Relaxed structures from a DFT study of Mn on Ta's site at the 1/2⟨111⟩ edge dislocation in Ta (Im-3m)

They can include metastable forms and reference structures, such as a clean host or a free molecule. Learned potentials proposed many of the starting structures, and made any amorphous part.

The defect in the dipole's cell (MnTa413), relaxed in PBEsol with the first 234 atoms held:
414
Lattice="32.7401 0 0 0.522 27.8847 -2.6796 0 0 8.0389" pbc="T T T"
Ta 11.855 17.828 -1.352
Ta 14.636 17.769 -1.359
Ta 6.124 22.392 -1.351
Ta 14.77 22.425 -1.352
Ta 9.01 22.459 -1.354
Ta 11.891 22.471 -1.352
Ta 3.021 26.77 -1.357
Ta 6.016 26.922 -1.368
Ta 8.977 27.024 -1.365
Ta 6.289 17.736 -1.341
Ta 9.064 17.816 -1.35
Ta 17.841 26.846 -1.341
Ta 11.919 27.045 -1.347
Ta 14.866 26.98 -1.337
Ta 6.184 5.792 -0.051
Ta 9.29 5.956 -0.074
Ta 5.526 10.532 -0.064
Ta 8.22 10.731 -0.057
Ta 0.45 1.016 0.001
Ta 18.372 1.148 -0.014
Ta 3.452 1.175 -0.011
Ta 6.456 1.334 -0.024
Ta 15.372 1.312 -0.002
Ta 9.433 1.44 -0.022
Ta 12.394 1.43 0
Ta 24.4 5.441 -0.013
Ta 27.278 5.415 -0.011
Ta 30.16 5.448 -0.01
Ta 0.31 5.53 -0.017
Ta 21.514 5.519 -0.007
Ta 3.221 5.647 -0.031
Ta 18.609 5.633 0.006
Ta 15.654 5.775 0.022
Ta 2.827 10.346 -0.049
Ta 18.999 10.337 0.022
Ta 16.301 10.52 0.037
Ta 13.612 10.721 0.035
Ta 10.917 10.816 -0.008
Ta 5.425 15.317 -0.012
Ta 8.166 15.443 -0.017
Ta 13.68 15.44 -0.005
Ta 10.923 15.487 -0.01
Ta 5.278 20.05 0.007
Ta 8.097 20.133 -0.005
Ta 13.757 20.134 -0.019
Ta 10.927 20.164 -0.012
Ta 5.075 24.625 -0.025
Ta 8.014 24.724 -0.022
Ta 13.852 24.733 -0.004
Ta 10.933 24.766 -0.014
Ta 12.561 5.95 0.053
Ta 7.46 8.271 1.176
Ta 10.058 8.4 1.231
Ta 26.304 3.124 1.326
Ta 29.222 3.143 1.336
Ta 23.382 3.18 1.318
Ta 32.152 3.226 1.341
Ta 20.44 3.291 1.316
Ta 2.375 3.358 1.334
Ta 17.459 3.445 1.331
Ta 5.379 3.523 1.317
Ta 14.437 3.62 1.349
Ta 8.407 3.675 1.308
Ta 11.422 3.705 1.332
Ta 26.337 7.727 1.329
Ta 29.168 7.74 1.324
Ta 23.509 7.775 1.338
Ta 31.992 7.807 1.313
Ta 2.052 7.918 1.29
Ta 4.8 8.064 1.252
Ta 4.556 12.866 1.307
Ta 7.261 13.045 1.297
Ta 10 13.134 1.318
Ta 7.211 17.77 1.335
Ta 9.994 17.827 1.328
Ta 12.784 17.816 1.326
Ta 7.087 22.419 1.327
Ta 9.971 22.469 1.326
Ta 12.85 22.462 1.329
Ta 4.022 26.824 1.318
Ta 15.854 26.941 1.343
Ta 7.006 26.964 1.311
Ta 9.959 27.041 1.319
Ta 12.899 27.032 1.338
Ta 20.7 7.869 1.353
Ta 17.931 8 1.388
Ta 15.235 8.176 1.435
Ta 15.479 12.982 1.357
Ta 12.756 13.113 1.352
Ta 12.629 8.385 1.503
Ta 4.202 5.692 2.644
Ta 7.202 5.856 2.614
Ta 10.363 5.958 2.646
Ta 1.011 10.242 2.645
Ta 3.728 10.404 2.624
Ta 6.424 10.602 2.617
Ta 9.121 10.777 2.63
Ta 1.449 1.067 2.677
Ta 19.371 1.094 2.661
Ta 4.454 1.229 2.664
Ta 16.371 1.258 2.674
Ta 7.45 1.376 2.654
Ta 13.385 1.398 2.68
Ta 10.42 1.453 2.664
Ta 25.359 5.426 2.667
Ta 28.238 5.42 2.67
Ta 22.477 5.488 2.669
Ta 31.122 5.47 2.668
Ta 1.277 5.566 2.659
Ta 19.581 5.592 2.681
Ta 16.645 5.724 2.694
Ta 13.601 5.907 2.734
Ta 17.199 10.456 2.713
Ta 14.51 10.66 2.716
Ta 11.815 10.803 2.696
Ta 6.336 15.366 2.664
Ta 14.595 15.405 2.675
Ta 9.084 15.467 2.664
Ta 11.843 15.481 2.672
Ta 6.216 20.083 2.682
Ta 9.04 20.15 2.671
Ta 14.699 20.112 2.657
Ta 11.871 20.161 2.666
Ta 6.058 24.664 2.655
Ta 8.988 24.746 2.66
Ta 14.828 24.707 2.678
Ta 11.906 24.763 2.67
Ta 8.321 8.349 3.827
Ta 5.696 8.124 3.917
Ta 27.276 3.122 4.009
Ta 21.424 3.248 3.995
Ta 24.357 3.154 4
Ta 30.196 3.165 4.017
Ta 0.395 3.265 4.02
Ta 3.371 3.411 4.008
Ta 18.457 3.39 4.005
Ta 6.389 3.582 3.99
Ta 15.448 3.561 4.022
Ta 9.412 3.696 3.997
Ta 12.428 3.689 4.02
Ta 27.281 7.724 4.008
Ta 0.189 7.84 3.988
Ta 21.633 7.833 4.026
Ta 24.45 7.754 4.015
Ta 30.111 7.757 4.001
Ta 2.975 7.963 3.957
Ta 10.906 8.393 4.021
Ta 5.456 12.93 3.983
Ta 16.379 12.921 4.033
Ta 8.17 13.087 3.979
Ta 10.92 13.139 4.009
Ta 13.668 13.081 4.038
Ta 5.37 17.695 4.024
Ta 8.136 17.797 4.011
Ta 10.925 17.831 4.008
Ta 13.711 17.797 4.004
Ta 5.159 22.36 4.012
Ta 8.049 22.442 4.005
Ta 13.809 22.446 4.009
Ta 10.931 22.473 4.006
Ta 5.021 26.875 3.994
Ta 16.845 26.896 4.022
Ta 7.993 26.998 3.992
Ta 10.939 27.048 4.005
Ta 13.882 27.01 4.021
Ta 18.849 7.953 4.055
Ta 16.126 8.109 4.093
Ta 13.497 8.335 4.184
Ta 17.372 1.202 5.349
Ta 5.456 1.284 5.339
Ta 8.444 1.413 5.335
Ta 26.318 5.417 5.347
Ta 29.198 5.43 5.35
Ta 23.439 5.462 5.347
Ta 32.085 5.498 5.346
Ta 2.246 5.605 5.333
Ta 5.189 5.74 5.317
Ta 8.249 5.922 5.276
Ta 1.921 10.292 5.318
Ta 4.627 10.466 5.299
Ta 7.32 10.672 5.3
Ta 10.018 10.806 5.327
Ta 7.25 15.409 5.342
Ta 10.004 15.482 5.346
Ta 12.814 20.15 5.343
Ta 9.983 20.16 5.349
Ta 4.088 24.581 5.337
Ta 7.038 24.697 5.336
Ta 9.961 24.76 5.342
Ta 32.195 0.968 5.363
Ta 2.45 1.121 5.352
Ta 11.407 1.449 5.353
Ta 14.378 1.357 5.36
Ta 20.549 5.554 5.356
Ta 17.63 5.677 5.368
Ta 14.644 5.837 5.394
Ta 11.507 5.959 5.377
Ta 18.097 10.394 5.388
Ta 15.404 10.589 5.397
Ta 12.712 10.77 5.39
Ta 4.518 15.263 5.351
Ta 15.508 15.362 5.352
Ta 12.762 15.465 5.354
Ta 7.156 20.11 5.358
Ta 15.805 24.675 5.359
Ta 12.879 24.753 5.352
Ta 9.189 8.391 6.52
Ta 3.892 8.011 6.624
Ta 6.586 8.191 6.572
Ta 25.331 3.135 6.682
Ta 28.249 3.129 6.692
Ta 22.405 3.211 6.675
Ta 31.172 3.193 6.699
Ta 1.382 3.31 6.697
Ta 19.451 3.338 6.679
Ta 4.373 3.466 6.682
Ta 16.456 3.501 6.696
Ta 7.401 3.637 6.664
Ta 10.419 3.708 6.684
Ta 13.432 3.663 6.708
Ta 25.393 7.737 6.691
Ta 28.225 7.728 6.686
Ta 22.569 7.802 6.701
Ta 31.052 7.78 6.677
Ta 1.123 7.877 6.66
Ta 19.771 7.909 6.722
Ta 3.656 12.804 6.67
Ta 6.357 12.991 6.659
Ta 14.575 13.037 6.719
Ta 9.083 13.117 6.666
Ta 11.839 13.132 6.7
Ta 17.023 8.051 6.76
Ta 14.357 8.252 6.83
Ta 11.758 8.401 6.805
Ta 25.511 17.162 -1.399
Ta 22.817 17.32 -1.387
Ta 20.124 17.507 -1.385
Ta 17.399 17.654 -1.37
Ta 26.641 21.784 -1.432
Ta 23.574 22.047 -1.362
Ta 20.588 22.199 -1.361
Ta 17.666 22.33 -1.353
Ta 26.798 26.414 -1.358
Ta 23.847 26.509 -1.363
Ta 20.847 26.677 -1.353
Ta 28.196 17.078 -1.339
Ta 30.872 17.247 -1.319
Ta 0.821 17.437 -1.315
Ta 3.539 17.601 -1.327
Ta 29.985 21.967 -1.325
Ta 33.03 22.146 -1.336
Ta 3.225 22.282 -1.345
Ta 29.753 26.465 -1.343
Ta 32.75 26.604 -1.347
Ta 24.712 19.571 -0.121
Ta 22.097 19.782 -0.08
Ta 27.267 0.832 -0.011
Ta 24.33 0.866 -0.023
Ta 30.213 0.889 0.002
Ta 21.37 0.984 -0.026
Ta 24.496 10.092 -0.007
Ta 27.282 10.06 -0.01
Ta 30.071 10.098 -0.016
Ta 21.732 10.195 0.007
Ta 32.835 10.2 -0.029
Ta 27.289 14.748 -0.003
Ta 24.545 14.823 -0.036
Ta 30.033 14.819 0.012
Ta 21.832 14.973 -0.027
Ta 32.746 14.973 0.009
Ta 2.706 15.153 -0.003
Ta 19.133 15.152 -0.02
Ta 16.42 15.315 -0.009
Ta 27.263 19.418 -0.043
Ta 32.483 19.773 0.048
Ta 2.48 19.928 0.023
Ta 19.368 19.937 -0.045
Ta 16.58 20.054 -0.028
Ta 25.792 24.149 -0.028
Ta 28.799 24.177 -0.014
Ta 22.778 24.317 -0.011
Ta 31.828 24.306 -0.007
Ta 2.103 24.48 -0.02
Ta 19.765 24.492 -0.002
Ta 16.79 24.637 0.003
Ta 29.841 19.563 0.106
Ta 26.365 12.41 1.328
Ta 29.125 12.43 1.332
Ta 23.61 12.484 1.326
Ta 31.869 12.534 1.33
Ta 20.884 12.63 1.336
Ta 1.851 12.691 1.318
Ta 18.18 12.8 1.347
Ta 26.387 17.075 1.321
Ta 23.698 17.235 1.299
Ta 21.014 17.437 1.298
Ta 18.309 17.606 1.307
Ta 4.449 17.65 1.348
Ta 15.561 17.737 1.318
Ta 27.823 21.917 1.303
Ta 24.627 21.969 1.319
Ta 1.269 22.198 1.338
Ta 21.58 22.156 1.328
Ta 4.192 22.322 1.333
Ta 18.635 22.292 1.327
Ta 15.735 22.398 1.329
Ta 27.784 26.423 1.326
Ta 24.83 26.47 1.317
Ta 30.76 26.516 1.335
Ta 21.845 26.623 1.323
Ta 1.018 26.662 1.328
Ta 18.842 26.79 1.336
Ta 29.076 17.135 1.356
Ta 31.766 17.307 1.369
Ta 1.724 17.495 1.363
Ta 31.007 22.035 1.352
Ta 25.579 19.438 2.613
Ta 22.993 19.71 2.603
Ta 20.289 19.887 2.636
Ta 25.311 0.846 2.659
Ta 28.247 0.841 2.675
Ta 22.361 0.939 2.651
Ta 31.202 0.926 2.681
Ta 25.425 10.074 2.671
Ta 28.214 10.064 2.669
Ta 30.995 10.127 2.66
Ta 22.65 10.153 2.682
Ta 19.906 10.286 2.696
Ta 25.452 14.771 2.652
Ta 28.202 14.779 2.688
Ta 22.726 14.909 2.651
Ta 30.934 14.865 2.693
Ta 0.899 15.038 2.686
Ta 20.026 15.089 2.658
Ta 3.607 15.209 2.674
Ta 17.325 15.263 2.668
Ta 28.124 19.521 2.736
Ta 0.651 19.834 2.725
Ta 3.408 19.971 2.699
Ta 17.514 20.018 2.651
Ta 26.8 24.148 2.667
Ta 29.811 24.221 2.666
Ta 23.784 24.25 2.662
Ta 20.758 24.435 2.674
Ta 32.837 24.372 2.666
Ta 3.097 24.533 2.658
Ta 17.774 24.594 2.684
Ta 30.716 19.641 2.79
Ta 24.527 12.449 4.006
Ta 27.285 12.409 4.008
Ta 30.04 12.459 4.011
Ta 21.79 12.576 4.011
Ta 32.777 12.585 4.006
Ta 19.079 12.742 4.025
Ta 2.752 12.75 3.993
Ta 24.574 17.14 3.983
Ta 27.256 17.135 4.04
Ta 29.954 17.207 4.047
Ta 21.908 17.378 3.982
Ta 2.625 17.552 4.04
Ta 19.214 17.553 3.985
Ta 16.478 17.696 3.994
Ta 25.796 21.839 3.975
Ta 29.008 21.971 4.004
Ta 22.576 22.094 3.999
Ta 32.037 22.096 4.029
Ta 2.249 22.24 4.017
Ta 19.604 22.247 4.002
Ta 16.697 22.366 4.008
Ta 25.821 26.432 3.999
Ta 28.768 26.437 4.016
Ta 22.853 26.559 4
Ta 31.753 26.558 4.015
Ta 2.021 26.717 4.005
Ta 19.846 26.732 4.013
Ta 32.652 17.387 4.054
Ta 26.29 0.834 5.344
Ta 23.347 0.898 5.333
Ta 20.373 1.037 5.337
Ta 26.353 10.064 5.349
Ta 29.142 10.079 5.346
Ta 31.917 10.16 5.335
Ta 26.369 14.763 5.343
Ta 23.633 14.853 5.332
Ta 20.93 15.037 5.337
Ta 18.229 15.209 5.345
Mn 26.405 19.279 5.303
Ta 24.03 19.655 5.257
Ta 21.245 19.843 5.291
Ta 18.456 19.979 5.323
Ta 15.644 20.084 5.335
Ta 24.807 24.17 5.325
Ta 1.102 24.427 5.344
Ta 21.773 24.37 5.347
Ta 29.229 0.861 5.361
Ta 23.572 10.12 5.356
Ta 20.816 10.238 5.371
Ta 29.118 14.787 5.364
Ta 31.839 14.922 5.37
Ta 1.801 15.098 5.36
Ta 28.783 19.562 5.448
Ta 31.523 19.724 5.441
Ta 1.539 19.884 5.394
Ta 4.334 20.011 5.371
Ta 27.785 24.13 5.356
Ta 30.808 24.252 5.359
Ta 18.764 24.544 5.361
Ta 25.445 12.428 6.688
Ta 28.204 12.413 6.69
Ta 22.7 12.53 6.688
Ta 30.956 12.491 6.691
Ta 0.947 12.636 6.68
Ta 19.983 12.687 6.7
Ta 17.281 12.86 6.709

The defect in the dipole's cell (MnTa413), relaxed in PBEsol with the first 233 atoms held:
414
Lattice="32.7401 0 0 0.522 27.8847 -2.6796 0 0 8.0389" pbc="T T T"
Ta 11.855 17.828 -1.352
Ta 6.124 22.392 -1.351
Ta 9.01 22.459 -1.354
Ta 11.891 22.471 -1.352
Ta 3.021 26.77 -1.357
Ta 6.016 26.922 -1.368
Ta 8.977 27.024 -1.365
Ta 6.289 17.736 -1.341
Ta 9.064 17.816 -1.35
Ta 11.919 27.045 -1.347
Ta 14.866 26.98 -1.337
Ta 6.184 5.792 -0.051
Ta 9.29 5.956 -0.074
Ta 5.526 10.532 -0.064
Ta 8.22 10.731 -0.057
Ta 0.45 1.016 0.001
Ta 18.372 1.148 -0.014
Ta 3.452 1.175 -0.011
Ta 6.456 1.334 -0.024
Ta 15.372 1.312 -0.002
Ta 9.433 1.44 -0.022
Ta 12.394 1.43 0
Ta 24.4 5.441 -0.013
Ta 27.278 5.415 -0.011
Ta 30.16 5.448 -0.01
Ta 0.31 5.53 -0.017
Ta 21.514 5.519 -0.007
Ta 3.221 5.647 -0.031
Ta 18.609 5.633 0.006
Ta 15.654 5.775 0.022
Ta 32.836 10.195 -0.029
Ta 2.827 10.346 -0.049
Ta 16.301 10.52 0.037
Ta 13.612 10.721 0.035
Ta 10.917 10.816 -0.008
Ta 5.425 15.317 -0.012
Ta 8.166 15.443 -0.017
Ta 13.68 15.44 -0.005
Ta 10.923 15.487 -0.01
Ta 5.278 20.05 0.007
Ta 8.097 20.133 -0.005
Ta 13.757 20.134 -0.019
Ta 10.927 20.164 -0.012
Ta 5.075 24.625 -0.025
Ta 8.014 24.724 -0.022
Ta 13.852 24.733 -0.004
Ta 10.933 24.766 -0.014
Ta 12.561 5.95 0.053
Ta 7.46 8.271 1.176
Ta 10.058 8.4 1.231
Ta 26.304 3.124 1.326
Ta 29.222 3.143 1.336
Ta 23.382 3.18 1.318
Ta 32.152 3.226 1.341
Ta 20.44 3.291 1.316
Ta 2.375 3.358 1.334
Ta 17.459 3.445 1.331
Ta 5.379 3.523 1.317
Ta 14.437 3.62 1.349
Ta 8.407 3.675 1.308
Ta 11.422 3.705 1.332
Ta 26.337 7.727 1.329
Ta 29.168 7.74 1.324
Ta 23.509 7.775 1.338
Ta 31.992 7.807 1.313
Ta 2.052 7.918 1.29
Ta 4.8 8.064 1.252
Ta 4.556 12.866 1.307
Ta 7.261 13.045 1.297
Ta 10 13.134 1.318
Ta 7.211 17.77 1.335
Ta 9.994 17.827 1.328
Ta 12.784 17.816 1.326
Ta 4.193 22.325 1.336
Ta 7.087 22.419 1.327
Ta 9.971 22.469 1.326
Ta 12.85 22.462 1.329
Ta 4.022 26.824 1.318
Ta 15.854 26.941 1.343
Ta 7.006 26.964 1.311
Ta 9.959 27.041 1.319
Ta 12.899 27.032 1.338
Ta 20.7 7.869 1.353
Ta 17.931 8 1.388
Ta 15.235 8.176 1.435
Ta 15.479 12.982 1.357
Ta 12.756 13.113 1.352
Ta 4.455 17.65 1.35
Ta 12.629 8.385 1.503
Ta 4.202 5.692 2.644
Ta 7.202 5.856 2.614
Ta 10.363 5.958 2.646
Ta 1.011 10.242 2.645
Ta 3.728 10.404 2.624
Ta 6.424 10.602 2.617
Ta 9.121 10.777 2.63
Ta 1.449 1.067 2.677
Ta 4.454 1.229 2.664
Ta 16.371 1.258 2.674
Ta 7.45 1.376 2.654
Ta 13.385 1.398 2.68
Ta 10.42 1.453 2.664
Ta 25.359 5.426 2.667
Ta 28.238 5.42 2.67
Ta 22.477 5.488 2.669
Ta 31.122 5.47 2.668
Ta 1.277 5.566 2.659
Ta 19.581 5.592 2.681
Ta 16.645 5.724 2.694
Ta 13.601 5.907 2.734
Ta 17.199 10.456 2.713
Ta 14.51 10.66 2.716
Ta 11.815 10.803 2.696
Ta 3.613 15.205 2.676
Ta 6.336 15.366 2.664
Ta 14.595 15.405 2.675
Ta 9.084 15.467 2.664
Ta 11.843 15.481 2.672
Ta 6.216 20.083 2.682
Ta 9.04 20.15 2.671
Ta 11.871 20.161 2.666
Ta 3.096 24.533 2.661
Ta 6.058 24.664 2.655
Ta 8.988 24.746 2.66
Ta 14.828 24.707 2.678
Ta 11.906 24.763 2.67
Ta 8.321 8.349 3.827
Ta 5.696 8.124 3.917
Ta 27.276 3.122 4.009
Ta 21.424 3.248 3.995
Ta 24.357 3.154 4
Ta 30.196 3.165 4.017
Ta 0.395 3.265 4.02
Ta 3.371 3.411 4.008
Ta 18.457 3.39 4.005
Ta 6.389 3.582 3.99
Ta 15.448 3.561 4.022
Ta 9.412 3.696 3.997
Ta 12.428 3.689 4.02
Ta 27.281 7.724 4.008
Ta 0.189 7.84 3.988
Ta 21.633 7.833 4.026
Ta 24.45 7.754 4.015
Ta 30.111 7.757 4.001
Ta 2.975 7.963 3.957
Ta 10.906 8.393 4.021
Ta 2.755 12.745 3.994
Ta 5.456 12.93 3.983
Ta 8.17 13.087 3.979
Ta 10.92 13.139 4.009
Ta 13.668 13.081 4.038
Ta 5.37 17.695 4.024
Ta 8.136 17.797 4.011
Ta 10.925 17.831 4.008
Ta 13.711 17.797 4.004
Ta 5.159 22.36 4.012
Ta 8.049 22.442 4.005
Ta 13.809 22.446 4.009
Ta 10.931 22.473 4.006
Ta 2.019 26.716 4.007
Ta 5.021 26.875 3.994
Ta 16.845 26.896 4.022
Ta 7.993 26.998 3.992
Ta 10.939 27.048 4.005
Ta 13.882 27.01 4.021
Ta 18.849 7.953 4.055
Ta 16.126 8.109 4.093
Ta 13.497 8.335 4.184
Ta 17.372 1.202 5.349
Ta 5.456 1.284 5.339
Ta 8.444 1.413 5.335
Ta 26.318 5.417 5.347
Ta 29.198 5.43 5.35
Ta 23.439 5.462 5.347
Ta 32.085 5.498 5.346
Ta 2.246 5.605 5.333
Ta 5.189 5.74 5.317
Ta 8.249 5.922 5.276
Ta 1.921 10.292 5.318
Ta 4.627 10.466 5.299
Ta 7.32 10.672 5.3
Ta 10.018 10.806 5.327
Ta 7.25 15.409 5.342
Ta 10.004 15.482 5.346
Ta 12.814 20.15 5.343
Ta 9.983 20.16 5.349
Ta 4.088 24.581 5.337
Ta 7.038 24.697 5.336
Ta 9.961 24.76 5.342
Ta 32.195 0.968 5.363
Ta 2.45 1.121 5.352
Ta 11.407 1.449 5.353
Ta 14.378 1.357 5.36
Ta 20.549 5.554 5.356
Ta 17.63 5.677 5.368
Ta 14.644 5.837 5.394
Ta 11.507 5.959 5.377
Ta 18.097 10.394 5.388
Ta 15.404 10.589 5.397
Ta 12.712 10.77 5.39
Ta 4.518 15.263 5.351
Ta 12.762 15.465 5.354
Ta 4.345 20.013 5.374
Ta 7.156 20.11 5.358
Ta 12.879 24.753 5.352
Ta 9.189 8.391 6.52
Ta 3.892 8.011 6.624
Ta 6.586 8.191 6.572
Ta 25.331 3.135 6.682
Ta 28.249 3.129 6.692
Ta 22.405 3.211 6.675
Ta 31.172 3.193 6.699
Ta 1.382 3.31 6.697
Ta 19.451 3.338 6.679
Ta 4.373 3.466 6.682
Ta 16.456 3.501 6.696
Ta 7.401 3.637 6.664
Ta 10.419 3.708 6.684
Ta 13.432 3.663 6.708
Ta 25.393 7.737 6.691
Ta 28.225 7.728 6.686
Ta 22.569 7.802 6.701
Ta 31.052 7.78 6.677
Ta 1.123 7.877 6.66
Ta 19.771 7.909 6.722
Ta 3.656 12.804 6.67
Ta 6.357 12.991 6.659
Ta 14.575 13.037 6.719
Ta 9.083 13.117 6.666
Ta 11.839 13.132 6.7
Ta 17.023 8.051 6.76
Ta 14.357 8.252 6.83
Ta 11.758 8.401 6.805
Ta 25.489 17.115 -1.369
Ta 22.802 17.3 -1.385
Ta 20.115 17.497 -1.381
Ta 17.398 17.655 -1.369
Ta 14.639 17.771 -1.358
Ta 26.678 21.911 -1.411
Ta 23.586 22.031 -1.361
Ta 20.596 22.204 -1.355
Ta 17.669 22.331 -1.352
Ta 26.797 26.423 -1.361
Ta 23.838 26.512 -1.367
Ta 20.846 26.676 -1.355
Ta 28.177 17.097 -1.331
Ta 30.87 17.237 -1.309
Ta 0.825 17.435 -1.309
Ta 3.539 17.601 -1.325
Ta 29.967 21.967 -1.3
Ta 33.025 22.151 -1.333
Ta 3.225 22.283 -1.342
Ta 14.774 22.424 -1.349
Ta 29.765 26.477 -1.344
Ta 32.755 26.609 -1.347
Ta 17.845 26.843 -1.34
Ta 24.719 19.499 -0.061
Ta 22.104 19.773 -0.067
Ta 27.267 0.833 -0.01
Ta 24.329 0.868 -0.025
Ta 30.215 0.891 0.001
Ta 21.37 0.984 -0.028
Ta 24.498 10.093 -0.006
Ta 27.283 10.06 -0.01
Ta 30.07 10.098 -0.015
Ta 21.732 10.192 0.006
Ta 19 10.338 0.023
Ta 24.54 14.805 -0.032
Ta 27.284 14.772 0.001
Ta 30.028 14.817 0.017
Ta 21.824 14.967 -0.028
Ta 32.74 14.976 0.012
Ta 19.126 15.147 -0.02
Ta 2.705 15.151 0
Ta 16.419 15.315 -0.008
Ta 27.28 19.522 -0.032
Ta 2.483 19.926 0.031
Ta 19.372 19.934 -0.037
Ta 16.581 20.054 -0.025
Ta 25.794 24.171 -0.022
Ta 28.807 24.193 -0.014
Ta 22.775 24.308 -0.018
Ta 31.832 24.315 -0.006
Ta 2.102 24.481 -0.017
Ta 19.763 24.492 -0.003
Ta 16.79 24.637 0.004
Ta 32.492 19.778 0.062
Ta 29.854 19.561 0.151
Ta 26.365 12.414 1.327
Ta 29.122 12.432 1.333
Ta 23.612 12.484 1.326
Ta 31.867 12.535 1.331
Ta 20.884 12.627 1.335
Ta 1.85 12.692 1.319
Ta 18.179 12.799 1.348
Ta 23.678 17.199 1.295
Ta 26.357 17.152 1.346
Ta 21.009 17.439 1.302
Ta 18.306 17.605 1.308
Ta 15.559 17.736 1.319
Ta 24.691 21.916 1.275
Ta 27.963 21.946 1.311
Ta 21.585 22.145 1.319
Ta 1.271 22.196 1.344
Ta 18.635 22.289 1.324
Ta 15.735 22.398 1.33
Ta 27.783 26.422 1.333
Ta 24.83 26.466 1.316
Ta 30.759 26.516 1.338
Ta 21.851 26.615 1.322
Ta 1.02 26.664 1.329
Ta 18.846 26.787 1.336
Ta 29.053 17.149 1.366
Ta 31.753 17.32 1.38
Ta 1.722 17.497 1.368
Ta 31.034 22.043 1.363
Mn 25.521 19.331 2.57
Ta 23.126 19.708 2.592
Ta 20.324 19.892 2.619
Ta 17.524 20.019 2.65
Ta 23.802 24.221 2.644
Ta 25.31 0.848 2.659
Ta 28.247 0.843 2.677
Ta 22.36 0.938 2.652
Ta 31.202 0.925 2.683
Ta 19.375 1.091 2.661
Ta 25.424 10.075 2.671
Ta 28.213 10.066 2.669
Ta 30.996 10.125 2.66
Ta 22.651 10.153 2.68
Ta 19.906 10.285 2.696
Ta 25.451 14.782 2.656
Ta 28.202 14.766 2.679
Ta 22.728 14.904 2.652
Ta 30.936 14.865 2.696
Ta 0.902 15.038 2.685
Ta 20.028 15.094 2.659
Ta 17.324 15.264 2.669
Ta 27.914 19.526 2.738
Ta 0.622 19.833 2.729
Ta 3.401 19.97 2.702
Ta 14.704 20.112 2.659
Ta 26.793 24.139 2.67
Ta 29.807 24.212 2.683
Ta 20.771 24.426 2.67
Ta 32.838 24.373 2.672
Ta 17.777 24.591 2.684
Ta 30.631 19.657 2.798
Ta 25.647 21.8 3.878
Ta 27.284 12.408 4.009
Ta 24.527 12.454 4.008
Ta 30.041 12.454 4.014
Ta 21.791 12.576 4.011
Ta 32.78 12.583 4.007
Ta 19.081 12.742 4.024
Ta 16.381 12.923 4.033
Ta 27.293 17.064 4.008
Ta 24.606 17.207 3.952
Ta 29.975 17.184 4.04
Ta 21.918 17.378 3.971
Ta 2.632 17.548 4.04
Ta 19.219 17.561 3.978
Ta 16.482 17.699 3.994
Ta 28.948 21.92 4.04
Ta 22.584 22.095 3.988
Ta 32.039 22.099 4.033
Ta 2.253 22.24 4.021
Ta 19.614 22.243 3.997
Ta 16.702 22.365 4.008
Ta 25.814 26.433 3.996
Ta 28.767 26.438 4.016
Ta 22.853 26.555 3.996
Ta 31.75 26.555 4.017
Ta 19.847 26.73 4.01
Ta 32.662 17.374 4.051
Ta 26.403 19.422 5.226
Ta 26.288 0.835 5.343
Ta 23.346 0.896 5.333
Ta 20.374 1.034 5.336
Ta 29.143 10.077 5.347
Ta 31.917 10.159 5.335
Ta 26.369 14.755 5.349
Ta 23.637 14.867 5.322
Ta 20.93 15.03 5.334
Ta 18.23 15.208 5.343
Ta 23.845 19.64 5.258
Ta 21.2 19.837 5.286
Ta 18.447 19.98 5.322
Ta 15.643 20.085 5.335
Ta 24.797 24.177 5.322
Ta 27.793 24.161 5.342
Ta 1.103 24.425 5.347
Ta 21.774 24.372 5.345
Ta 29.229 0.864 5.359
Ta 23.572 10.119 5.355
Ta 26.352 10.063 5.35
Ta 20.817 10.239 5.371
Ta 29.122 14.783 5.369
Ta 31.844 14.913 5.374
Ta 1.805 15.093 5.362
Ta 15.51 15.363 5.353
Ta 31.589 19.711 5.432
Ta 1.56 19.881 5.396
Ta 30.814 24.25 5.362
Ta 18.772 24.543 5.359
Ta 15.81 24.674 5.361
Ta 28.976 19.507 5.48
Ta 25.446 12.427 6.686
Ta 28.206 12.413 6.692
Ta 22.697 12.526 6.686
Ta 30.956 12.49 6.693
Ta 0.947 12.634 6.683
Ta 19.981 12.685 6.7
Ta 17.279 12.859 6.709
